Relaxed crystal structures

TiPd (Pnma), relaxed in r2SCAN:
{"group": "Pnma", "cell": {"a": 5.174, "b": 4.415, "c": 5.459}, "sites": [["Ti", "4c", 0.1417, 0.25, 0.1247], ["Pd", "4c", 0.0795, 0.25, 0.6342]]}

PdAl (Pnma), relaxed in r2SCAN:
{"group": "Pnma", "cell": {"a": 4.98, "b": 4.405, "c": 5.234}, "sites": [["Pd", "4c", 0.127, 0.25, 0.1215], ["Al", "4c", 0.108, 0.25, 0.6232]]}

PdBe (Pnma), relaxed in r2SCAN:
{"group": "Pnma", "cell": {"a": 5.471, "b": 3.605, "c": 4.525}, "sites": [["Pd", "4c", 0.1715, 0.25, 0.1347], ["Be", "4c", 0.039, 0.25, 0.6446]]}

NbPd (Pnma), relaxed in r2SCAN:
{"group": "Pnma", "cell": {"a": 4.99, "b": 4.601, "c": 5.733}, "sites": [["Nb", "4c", 0.1035, 0.25, 0.1261], ["Pd", "4c", 0.0777, 0.25, 0.6246]]}

NbPd (Pnma), relaxed in LDA:
{"group": "Pnma", "cell": {"a": 4.933, "b": 4.476, "c": 5.637}, "sites": [["Nb", "4c", 0.1065, 0.25, 0.129], ["Pd", "4c", 0.0764, 0.25, 0.6234]]}

MgPd (Pnma), relaxed in LDA:
{"group": "Pnma", "cell": {"a": 5.167, "b": 4.451, "c": 5.339}, "sites": [["Mg", "4c", 0.1244, 0.25, 0.128], ["Pd", "4c", 0.0897, 0.25, 0.6336]]}

PdZn (Pnma), relaxed in r2SCAN:
{"group": "Pnma", "cell": {"a": 5.314, "b": 4.171, "c": 5.132}, "sites": [["Pd", "4c", 0.14, 0.25, 0.1319], ["Zn", "4c", 0.0714, 0.25, 0.6395]]}

LiPd (Pnma), relaxed in r2SCAN:
{"group": "Pnma", "cell": {"a": 4.823, "b": 4.384, "c": 5.201}, "sites": [["Pd", "4c", 0.1, 0.25, 0.1276], ["Li", "4c", 0.1007, 0.25, 0.6273]]}
